Relaxed structures: amorphous Fe63P20Si17

A learned potential made each cell by melting and quenching, and DFT then relaxed it at 0 K.

A cell of the glass, with its volume free (Fe63P20Si17), relaxed in r2SCAN:
100
Lattice="10.5397 0 0 0 10.5397 0 0 0 10.5397" pbc="T T T"
Fe 3.395 10.361 0.02
Fe 0.64 0.425 0.095
Fe 5.695 6.04 0.054
Si 9.667 6.405 0.199
Fe 7.94 8.237 0.225
Fe 5.09 1.486 0.295
Fe 2.075 4.112 0.51
Fe 8.997 2.033 0.673
Si 3.505 6.012 0.821
Fe 4.712 3.864 0.898
Fe 7.701 4.778 1.052
Fe 0.007 8.447 1.186
Fe 6.882 0.006 1.33
P 6.881 2.694 1.35
Fe 10.197 4.322 1.31
P 0.857 2.245 1.428
P 9.319 10.329 1.363
Fe 5.336 8.418 1.459
Fe 2.855 8.103 1.611
Fe 1.144 6.207 1.655
Si 6.922 6.741 1.944
Fe 3.185 2.045 1.969
Si 4.357 10.499 2.151
Fe 1.863 10.289 2.292
Fe 9.32 6.782 2.591
Fe 7.919 8.805 2.689
Fe 3.241 4.941 2.83
Fe 5.722 1.726 2.902
Fe 8.274 0.996 2.999
Fe 6.074 4.64 2.974
P 8.66 4.651 3.045
Fe 9.939 2.785 3.116
Si 4.576 6.777 3.11
Si 1.091 4.473 3.296
Si 1.257 8 3.372
Fe 10.107 9.582 3.447
P 4.318 3.26 3.472
Fe 1.523 1.758 3.671
Fe 3.529 8.924 3.788
Fe 5.909 9.845 3.894
Fe 6.733 7.198 4.205
Fe 3.768 0.896 4.434
Fe 7.978 3.309 4.614
Si 9.98 1.013 4.653
P 6.912 1.315 4.728
Si 9.08 7.907 4.729
P 3.137 5.809 4.916
Fe 1.434 10.004 4.975
Fe 2.882 3.54 5.167
P 6.419 5.1 5.2
P 0.427 5.809 5.222
Fe 5.568 2.988 5.332
Fe 8.737 5.716 5.278
Fe 8.163 9.977 5.273
Fe 0.456 3.467 5.384
Fe 4.571 7.392 5.43
Fe 1.905 7.586 5.535
P 6.444 8.637 5.924
P 1.888 1.577 6.01
Si 3.59 9.535 6.062
Fe 5.863 0.295 6.43
P 9.137 3.155 6.491
Fe 10.143 9.131 6.58
Fe 4.465 4.847 6.675
Fe 4.072 1.888 6.79
Fe 6.52 6.586 6.828
Fe 10.285 1.268 6.866
Fe 1.788 5.432 6.909
Fe 7.342 4.268 7.116
P 8.695 6.722 7.255
P 8.234 0.309 7.384
Si 3.482 7.024 7.528
P 1.001 7.413 7.508
Si 6.252 2.343 7.603
Si 2.51 3.433 7.594
Fe 5.055 8.689 7.625
Fe 9.86 4.857 7.731
Fe 7.711 8.73 7.865
Fe 2.335 9.066 8.188
Fe 2.137 1.218 8.301
Si 4.237 0.148 8.38
Fe 8.602 2.258 8.45
P 0.423 10.379 8.478
P 5.718 5.067 8.553
Fe 9.865 7.861 8.88
Fe 4.356 3.029 8.985
P 1.192 4.802 9.01
Fe 3.504 5.255 9.125
Fe 7.787 6.091 9.17
P 6.173 7.722 9.253
Fe 0.357 2.723 9.552
Fe 8.864 10.167 9.608
Fe 6.701 3.448 9.69
Si 7.121 1.173 9.797
Si 8.983 4.146 9.761
Fe 3.915 7.879 9.8
Fe 1.524 6.867 9.892
Fe 5.843 9.798 9.881
Si 2.707 2.015 10.29
P 1.73 9.041 10.417

A cell of the glass, with its volume free (Fe63P20Si17), relaxed in r2SCAN:
100
Lattice="10.5383 0 0 0 10.5383 0 0 0 10.5383" pbc="T T T"
Si 8.871 2.489 0.221
Fe 6.461 2.823 0.202
Fe 8.263 8.93 0.305
Fe 8.175 4.902 0.358
Fe 0.437 5.38 0.582
Si 4.393 7.004 0.605
Fe 5.798 9.033 0.711
P 2.143 3.82 0.777
Si 4.421 2.054 1.007
Fe 0.159 8.207 1.139
Fe 3.368 10.359 1.182
Fe 7.33 0.764 1.262
Si 8.935 6.769 1.384
Fe 0.341 2.749 1.525
Fe 4.149 4.444 1.661
Fe 0.932 0.251 1.76
P 6.475 4.606 1.752
Fe 2.328 6.544 1.776
P 9.392 10.025 1.802
Fe 6.592 6.907 1.986
P 2.02 8.828 2.1
P 9.695 4.511 2.152
Fe 8.047 3.058 2.381
Fe 5.224 0.341 2.551
Fe 2.821 2.132 2.555
Fe 4.219 8.381 2.596
Fe 5.594 2.778 2.791
Fe 8.742 8.295 3.091
Fe 1.682 4.52 3.185
Fe 10.513 6.398 3.2
Si 6.557 8.999 3.176
Fe 9.298 1.096 3.267
P 3.787 5.901 3.422
P 0.885 1.669 3.455
Si 7.037 1.146 3.744
Fe 0.396 9.326 3.663
Fe 2.713 10.373 3.823
Fe 6.32 4.917 3.97
P 7.642 6.68 4.121
Fe 2.184 7.458 4.132
Fe 10.091 3.477 4.166
Fe 3.805 3.785 4.191
Si 4.293 1.542 4.444
Fe 5.306 7.306 4.5
P 7.952 3.571 4.598
Fe 5.363 10.002 4.907
Si 8.993 10.043 4.912
P 0.477 5.327 5.171
Fe 10.184 7.677 5.293
Si 2.143 2.629 5.436
P 3.559 8.847 5.356
Fe 0.377 1.077 5.546
Fe 7.651 8.33 5.572
P 4.897 4.892 5.704
Fe 8.758 5.461 5.666
Fe 8.257 1.752 5.778
Fe 2.54 4.958 5.957
Si 1.172 9.407 5.98
P 6.068 1.357 6.097
Fe 2.963 0.488 6.207
Fe 3.953 6.906 6.391
Fe 6.729 3.771 6.521
Fe 6.533 6.374 6.494
Fe 4.265 2.656 6.658
Fe 0.202 3.383 6.782
Si 5.561 8.592 6.801
Fe 7.24 10.254 7.041
Fe 9.539 9.685 7.13
Si 8.967 7.227 7.258
Fe 0.277 5.726 7.427
P 9.661 1.485 7.458
Fe 2.994 8.957 7.618
Si 2.47 3.71 7.889
Fe 4.522 5.067 7.899
P 2.452 6.503 7.927
Fe 0.698 8.092 7.963
Fe 1.18 0.356 8.072
Si 3.647 0.951 8.364
Fe 6.32 1.665 8.352
Fe 8.431 3.16 8.446
Fe 7.63 5.567 8.424
Fe 7.271 8.273 8.386
P 6.186 3.838 8.692
Fe 4.98 7.255 8.748
P 9.788 4.752 9.234
Fe 8.924 0.641 9.317
Fe 4.114 3.087 9.445
Fe 0.889 3.249 9.39
P 10.001 9.216 9.438
P 6.944 10.218 9.443
Fe 9.482 6.96 9.589
Si 3.877 9.182 9.72
Fe 2.99 5.436 9.964
Si 1.447 7.189 10.003
Fe 5.087 0.56 10.133
Fe 1.606 9.536 10.085
Si 7.035 6.979 10.233
Fe 5.59 5.206 10.298
P 0.255 1.063 10.407
Fe 2.39 1.562 10.355

A cell of the glass, with its volume free (Fe63P20Si17), relaxed in r2SCAN:
100
Lattice="10.508 0 0 0 10.508 0 0 0 10.508" pbc="T T T"
P 7.023 0.22 0.043
Si 1.591 4.747 0.105
Fe 6.17 6.097 0.078
Fe 0.352 0.86 0.676
Fe 3.855 2.84 0.69
Fe 8.65 8.382 0.747
Fe 3.702 5.497 0.803
P 2.141 9.813 0.899
Fe 6.623 2.17 0.997
P 8.177 6.183 1.035
P 4.718 7.519 0.962
P 5.598 4.195 1.137
P 8.877 2.709 1.274
P 0.138 7.025 1.251
Fe 2.307 7.534 1.397
Fe 8.622 0.491 1.652
Si 1.074 2.903 1.708
Fe 10.066 4.828 1.751
Fe 4.306 9.502 1.849
P 4.842 1.15 1.924
Fe 2.538 1.156 1.892
Fe 0.114 9.066 2.227
Fe 6.545 7.551 2.363
Fe 7.694 4.362 2.511
P 2.793 5.441 2.798
P 8.261 9.146 2.823
Fe 9.105 6.964 2.99
Si 0.36 0.639 3.118
Fe 5.205 5.361 3.083
Fe 3.887 7.356 3.103
Si 7.497 1.874 3.21
Fe 5.489 2.924 3.2
P 3.265 2.726 3.262
Fe 9.803 2.656 3.393
Fe 2.215 9.478 3.371
Fe 1.052 6.753 3.636
Fe 1.474 4.037 3.815
Fe 4.161 0.486 3.946
Si 5.389 9.014 3.865
Si 9.71 4.893 4.162
Si 7.339 5.94 4.199
Fe 8.605 0.284 4.372
Si 0.081 8.823 4.528
Fe 1.877 1.592 4.639
Fe 7.462 8.328 4.705
Fe 7.878 3.414 5.022
Fe 3.178 5.869 5.129
Si 3.271 8.254 5.117
Si 5.477 4.157 5.209
Fe 6.088 1.597 5.272
Fe 5.402 6.953 5.271
Fe 9.451 6.943 5.418
Si 10.487 0.887 5.673
Fe 0.83 5.405 5.826
Fe 10.488 3.184 5.9
Si 2.535 3.693 5.946
P 3.822 0.884 6.022
Fe 1.879 9.95 6.025
Fe 5.167 9.514 6.119
P 7.276 10.196 6.104
Fe 7.343 5.449 6.433
Fe 9.471 9.462 6.407
Fe 1.182 7.67 6.458
Fe 8.524 1.448 6.935
Si 7.883 7.796 6.93
Fe 4.421 2.696 7.023
Si 6.713 2.965 7.127
Fe 4.722 5.168 7.174
Fe 1.945 1.935 7.324
P 2.512 5.789 7.329
Fe 3.509 7.833 7.369
Si 9.686 5.883 7.462
Fe 3.352 0.041 8.047
Fe 5.997 0.768 8.003
Fe 8.603 3.923 8.05
Fe 6.01 7.164 8.022
P 10.31 2.386 8.145
Fe 0.863 4.416 8.188
Fe 0.27 0.179 8.313
Fe 9.88 8.056 8.339
P 1.724 8.931 8.323
P 5.053 9.161 8.402
Fe 7.92 9.763 8.48
P 6.655 5.073 8.553
Fe 3.224 4.245 8.943
P 3.795 2.036 9.035
Si 4.204 6.415 9.216
Fe 5.77 3.13 9.295
Fe 1.82 6.694 9.284
Si 7.821 7.41 9.363
Fe 8.486 1.686 9.504
Fe 1.685 2.302 9.79
Fe 9.917 6.041 9.855
Fe 3.398 8.669 9.927
P 9.481 10.071 10.116
Fe 10.169 3.457 10.168
Fe 4.737 0.463 10.279
Fe 0.658 8.701 10.278
Fe 6.143 8.794 10.251
Fe 7.767 4.225 10.431

A cell of the glass, with its volume free (Fe63P20Si17), relaxed in r2SCAN:
100
Lattice="10.542 0 0 0 10.542 0 0 0 10.542" pbc="T T T"
Fe 8.329 1.978 0.083
Fe 9.996 10.453 0.062
Fe 5.57 4.371 0.311
Fe 4.068 0.453 0.382
Fe 4.262 6.74 0.376
P 7.767 10.388 0.483
Fe 1.791 6.022 0.58
Fe 0.23 2.017 0.734
Fe 2.663 8.524 0.882
Fe 5.858 9.119 0.973
Si 7.761 3.94 1.129
P 4.328 2.581 1.228
P 0.594 4.197 1.166
Fe 9.601 5.851 1.168
Fe 6.906 6.26 1.246
Fe 6.302 1.389 1.517
Fe 8.724 8.421 1.455
P 0.544 9.085 1.467
Fe 1.911 0.393 1.639
Fe 2.794 4.187 2.059
P 9.007 2.141 2.222
P 4.78 5.618 2.231
P 3.911 9.848 2.249
P 1.87 7.216 2.579
Fe 5.899 3.627 2.703
P 6.73 8.054 2.685
Fe 10.288 0.219 2.762
Fe 7.798 10.446 2.872
Fe 4.043 7.73 2.974
Fe 3.824 1.428 3.058
Fe 0.56 2.865 3.053
Fe 0.667 5.394 3.199
Si 8.793 6.465 3.227
Fe 8.576 4.168 3.268
Fe 10.451 8.173 3.344
Fe 5.576 9.701 3.661
Si 6.083 1.43 3.944
Fe 6.221 6.185 3.869
Si 1.563 0.917 4.052
Fe 3.485 5.53 4.12
Si 2.605 3.235 4.184
Fe 7.988 8.243 4.411
Fe 9.221 1.838 4.513
Fe 3.069 9.664 4.537
P 6.935 4.169 4.715
P 9.246 10.008 4.655
P 10.108 4.003 4.803
Fe 1.87 7.377 4.821
Fe 4.956 3.212 4.922
Si 10.073 7.225 5.399
Fe 4.451 7.838 5.438
Fe 0.726 9.457 5.359
Fe 7.217 0.083 5.487
Fe 8.202 5.792 5.528
Fe 3.432 1.422 5.619
P 4.967 10.143 5.8
Fe 0.906 2.402 5.864
P 6.616 7.51 5.909
Fe 5.341 5.513 6.144
Fe 2.863 4.092 6.23
P 7.866 2.044 6.291
Fe 0.498 5.327 6.276
P 3.063 6.255 6.277
Fe 9.538 0.613 6.668
Fe 8.634 8.579 6.842
Si 1.51 0.299 6.96
Fe 6.875 3.819 6.993
Fe 5.648 1.381 7.122
Fe 9.524 3.43 7.109
P 4.617 3.324 7.178
Fe 2.894 8.778 7.165
Fe 0.551 7.69 7.534
Si 9.16 5.88 7.601
Fe 5.812 9.032 7.61
P 1.221 3.736 7.744
P 7.627 0.024 7.775
Fe 2.746 2.059 7.878
Fe 7.118 6.743 7.86
Fe 4.383 6.883 8.129
Fe 2.188 5.704 8.174
Si 10.08 9.7 8.394
Si 4.086 0.312 8.502
Si 5.818 5.06 8.649
Fe 0.312 1.466 8.656
Si 6.71 2.712 9.129
Fe 1.856 9.953 9.212
Si 2.242 7.612 9.325
Fe 7.965 8.986 9.335
Fe 0.076 5.719 9.384
Fe 6.22 0.487 9.529
Fe 4.351 2.684 9.532
Fe 8.012 4.631 9.45
Si 9.873 3.397 9.579
Fe 4.239 8.901 9.579
P 3.589 4.974 9.729
Si 6.127 7.554 9.747
Fe 1.763 3.72 9.864
Si 8.518 6.862 9.908
Si 2.228 1.565 10.142
Fe 0.049 8.055 10.093
